Relaxed structures: R-3m TlBiS2(10-14) on F-43m InP(100)

2 cells of TlBiS2(10-14) on 4 of InP(100), with [1-210] along [01-1]; the film is strained by +1.5% and −4.8% in the plane and +0.8% along its normal. The learned potential PET-MAD placed the film on the substrate, for up to three pairs of terminations. DFT then relaxed up to 6 Å on each side of the interface, with the rest of the substrate held and the rest of the film rigid, and the same atoms of each slab alone.

The interface (16 Bi, 32 In, 32 P, 32 S and 16 Tl atoms), relaxed in r2SCAN+rVV10:
128
Lattice="0 8.3241 0 -8.3241 0 0 0 0 60.48" pbc="T T F"
In -0.001 0.005 7.592
In -4.163 4.167 7.592
P -4.161 1.784 7.797
P 0.001 2.387 7.799
P -8.323 5.946 7.797
P -4.161 6.549 7.799
In -6.242 2.08 9.352
In -2.084 2.08 9.353
In -6.247 6.242 9.353
In -2.08 6.242 9.352
P -6.236 4.16 10.84
P -2.088 4.161 10.84
P -6.25 8.323 10.84
P -2.074 8.322 10.84
In -4.162 0 12.304
In 0 0 12.304
In -4.162 4.162 12.304
In 0 4.162 12.304
P -4.162 2.081 13.775
P 0 2.081 13.775
P -4.162 6.243 13.775
P 0 6.243 13.775
In -6.243 2.081 15.247
In -2.081 2.081 15.247
In -6.243 6.243 15.247
In -2.081 6.243 15.247
P -6.243 0 16.718
P -2.081 0 16.718
P -6.243 4.162 16.718
P -2.081 4.162 16.718
In -4.162 0 18.19
In 0 0 18.19
In -4.162 4.162 18.19
In 0 4.162 18.19
P -4.162 2.081 19.661
P 0 2.081 19.661
P -4.162 6.243 19.661
P 0 6.243 19.661
In -6.243 2.081 21.133
In -2.081 2.081 21.133
In -6.243 6.243 21.133
In -2.081 6.243 21.133
P -6.243 0 22.604
P -2.081 0 22.604
P -6.243 4.162 22.604
P -2.081 4.162 22.604
In -4.162 0 24.076
In 0 0 24.076
In -4.162 4.162 24.076
In 0 4.162 24.076
P -0.003 2.1 25.537
P -0.001 6.224 25.537
P -4.16 2.075 25.554
P -4.159 6.25 25.555
In -6.255 2.1 27.031
In -2.07 2.079 27.023
In -6.254 6.226 27.032
In -2.068 6.249 27.024
P -6.643 0.001 28.467
P -1.855 0.003 28.502
P -5.855 4.162 28.547
P -2.242 4.164 28.53
In -4.278 0.003 29.116
In -8.193 4.16 29.282
S -3.988 1.738 31.139
S -3.985 6.593 31.141
Bi -2.434 4.172 31.332
Bi -1.914 0.009 31.357
S -0.259 2.443 31.41
S -0.262 5.888 31.404
Tl -6.61 0.004 31.519
Tl -5.943 4.167 31.7
S -2.195 0.009 34.266
Tl -4.49 2.008 34.342
S -2.275 4.179 34.328
Tl -4.494 6.34 34.341
Bi -0.368 2.152 34.483
Bi -0.371 6.193 34.483
S -6.801 0.018 34.676
S -6.778 4.171 34.692
S -0.457 2.093 37.254
S -0.457 6.255 37.254
Bi -6.879 0.012 37.42
Tl -2.718 0.012 37.422
Bi -6.879 4.175 37.42
Tl -2.718 4.174 37.422
S -4.978 2.093 37.587
S -4.978 6.255 37.587
S -6.95 0.012 40.263
S -6.95 4.174 40.263
Bi -5.049 2.093 40.429
Tl -0.888 2.093 40.431
Bi -5.049 6.255 40.429
Tl -0.888 6.255 40.431
S -3.148 0.012 40.596
S -3.148 4.174 40.596
S -5.12 2.093 43.272
S -5.12 6.255 43.272
Tl -7.381 0.012 43.44
Bi -3.218 0.012 43.438
Tl -7.381 4.174 43.44
Bi -3.218 4.175 43.438
S -1.317 2.093 43.605
S -1.317 6.255 43.605
S -3.289 0.012 46.281
S -3.289 4.174 46.281
Tl -5.55 2.093 46.449
Bi -1.388 2.093 46.447
Tl -5.55 6.255 46.449
Bi -1.388 6.255 46.447
S -7.811 0.012 46.614
S -7.811 4.174 46.614
Tl -3.788 0.011 49.436
S -1.546 2.095 49.36
Tl -3.788 4.173 49.436
S -1.546 6.257 49.36
Bi -8.04 0.013 49.564
Bi -8.04 4.175 49.564
S -6.062 2.091 49.741
S -6.062 6.253 49.741
S -8.023 0.013 52.249
S -8.023 4.175 52.249
Bi -5.988 2.096 52.329
Bi -5.988 6.258 52.329
S -4.199 0.016 52.428
S -4.199 4.178 52.428
Tl -1.912 2.089 52.916
Tl -1.912 6.251 52.916

The strained slab of R-3m TlBiS2(10-14) alone (16 Bi, 32 S and 16 Tl atoms), relaxed in r2SCAN+rVV10:
64
Lattice="0 8.3241 0 -8.3241 0 0 0 0 35.84" pbc="T T F"
Tl -6.338 0.014 7.156
Tl -6.338 4.176 7.156
Bi -2.265 0.014 7.529
S -4.063 2.096 7.469
Bi -2.265 4.176 7.529
S -4.063 6.258 7.469
S -0.245 2.096 7.619
S -0.245 6.258 7.619
S -2.162 0.015 10.118
S -2.162 4.177 10.118
Bi -0.205 2.096 10.292
Bi -0.205 6.258 10.292
S -6.677 0.015 10.472
Tl -4.438 2.096 10.451
S -6.677 4.177 10.472
Tl -4.438 6.258 10.451
S -0.443 2.097 13.236
S -0.443 6.259 13.236
Bi -6.865 0.016 13.402
Tl -2.704 0.015 13.403
Bi -6.865 4.178 13.402
Tl -2.704 4.178 13.403
S -4.964 2.097 13.569
S -4.964 6.259 13.569
S -6.936 0.016 16.245
S -6.936 4.178 16.245
Bi -5.035 2.097 16.411
Tl -0.873 2.096 16.412
Bi -5.035 6.259 16.411
Tl -0.873 6.259 16.412
S -3.133 0.016 16.578
S -3.133 4.178 16.578
S -5.105 2.097 19.253
S -5.105 6.259 19.253
Tl -7.367 0.015 19.421
Bi -3.204 0.016 19.42
Tl -7.367 4.178 19.421
Bi -3.204 4.178 19.42
S -1.303 2.097 19.587
S -1.303 6.259 19.587
S -3.275 0.016 22.263
S -3.275 4.178 22.263
Tl -5.536 2.096 22.43
Bi -1.373 2.097 22.429
Tl -5.536 6.259 22.43
Bi -1.373 6.259 22.429
S -7.796 0.016 22.596
S -7.796 4.178 22.596
S -1.531 2.098 25.341
S -1.531 6.261 25.341
Tl -3.773 0.014 25.418
Tl -3.773 4.176 25.418
Bi -8.026 0.017 25.546
Bi -8.026 4.179 25.546
S -6.048 2.095 25.723
S -6.048 6.257 25.723
S -8.009 0.017 28.231
S -8.009 4.179 28.231
Bi -5.974 2.1 28.311
Bi -5.974 6.262 28.311
S -4.185 0.019 28.41
S -4.185 4.181 28.41
Tl -1.898 2.093 28.898
Tl -1.898 6.255 28.898

The interface (16 Bi, 32 In, 32 P, 32 S and 16 Tl atoms), relaxed in r2SCAN+rVV10:
128
Lattice="0 8.3241 0 -8.3241 0 0 0 0 60.48" pbc="T T F"
P -4.158 2.026 6.644
P -8.32 6.188 6.644
In -5.768 2.087 8.466
In -2.56 2.091 8.476
In -1.606 6.25 8.466
In -6.722 6.253 8.476
P -6.248 0.008 9.878
P -2.081 0.005 9.874
P -6.243 4.167 9.874
P -2.086 4.17 9.878
In -0.003 0.025 11.373
In -0.002 4.137 11.369
In -4.165 4.187 11.373
In -4.164 8.3 11.369
P -4.162 2.081 12.837
P 0 2.081 12.837
P -4.162 6.243 12.837
P 0 6.243 12.837
In -6.243 2.081 14.309
In -2.081 2.081 14.309
In -6.243 6.243 14.309
In -2.081 6.243 14.309
P -6.243 0 15.78
P -2.081 0 15.78
P -6.243 4.162 15.78
P -2.081 4.162 15.78
In -4.162 0 17.252
In 0 0 17.252
In -4.162 4.162 17.252
In 0 4.162 17.252
P -4.162 2.081 18.723
P 0 2.081 18.723
P -4.162 6.243 18.723
P 0 6.243 18.723
In -6.243 2.081 20.195
In -2.081 2.081 20.195
In -6.243 6.243 20.195
In -2.081 6.243 20.195
P -6.243 0 21.666
P -2.081 0 21.666
P -6.243 4.162 21.666
P -2.081 4.162 21.666
In -4.162 0 23.138
In 0 0 23.138
In -4.162 4.162 23.138
In 0 4.162 23.138
P -4.162 2.081 24.609
P 0 2.081 24.609
P -4.162 6.243 24.609
P 0 6.243 24.609
In -6.25 2.091 26.069
In -2.072 2.085 26.081
In -6.225 6.278 26.099
In -2.096 6.251 26.096
P -6.162 4.174 27.513
P -6.21 0.041 27.606
P -2.171 0.01 27.586
P -2.187 4.162 27.565
In -0.002 4.072 28.786
In -0.047 0.011 28.955
In -4.191 0.517 29.187
In -4.201 3.589 29.156
S -8.165 6.127 30.321
P -3.987 6.161 30.289
P -7.852 2.121 30.435
Tl -2.602 0.417 31.862
Bi -1.998 5.579 31.89
S -0.691 2.594 32.184
Bi -6.485 4.057 32.289
S -4.802 6.227 32.279
Tl -6.938 0.099 32.554
S -4.749 2.22 32.69
S -6.778 4.591 34.931
Tl -0.519 6.886 35.136
S -2.4 4.553 35.253
Bi -4.563 2.67 35.353
Bi -0.512 2.719 35.438
Tl -4.567 6.807 35.444
S -2.581 0.793 35.488
S -6.594 0.771 35.618
S -4.589 2.768 38.175
S -0.427 2.768 38.175
Bi -6.67 0.866 38.341
Bi -2.508 0.866 38.341
Tl -6.67 5.029 38.343
Tl -2.508 5.029 38.343
S -4.589 7.289 38.508
S -0.427 7.289 38.508
S -6.67 0.937 41.184
S -2.508 0.937 41.184
Tl -4.589 3.198 41.352
Tl -0.427 3.198 41.352
Bi -4.589 7.36 41.35
Bi -0.427 7.36 41.35
S -6.67 5.458 41.517
S -2.508 5.458 41.517
S -4.589 7.431 44.193
S -0.427 7.431 44.193
Tl -6.67 1.368 44.361
Tl -2.508 1.368 44.361
Bi -6.67 5.529 44.359
Bi -2.508 5.529 44.359
S -4.589 3.628 44.526
S -0.427 3.628 44.526
S -6.67 5.6 47.202
S -2.508 5.6 47.202
Bi -4.589 3.698 47.368
Bi -0.427 3.698 47.368
Tl -4.589 7.861 47.37
Tl -0.427 7.861 47.37
S -6.67 1.797 47.535
S -2.508 1.797 47.535
S -4.59 3.856 50.281
S -0.428 3.856 50.281
Tl -6.668 6.098 50.357
Tl -2.506 6.098 50.357
Bi -6.671 2.027 50.485
Bi -2.509 2.027 50.485
S -4.587 0.048 50.662
S -0.425 0.048 50.662
S -6.671 2.01 53.17
S -2.509 2.01 53.17
S -6.674 6.51 53.349
S -2.511 6.51 53.349
Bi -4.592 8.299 53.25
Bi -0.43 8.299 53.25
Tl -4.585 4.223 53.837
Tl -0.423 4.223 53.837
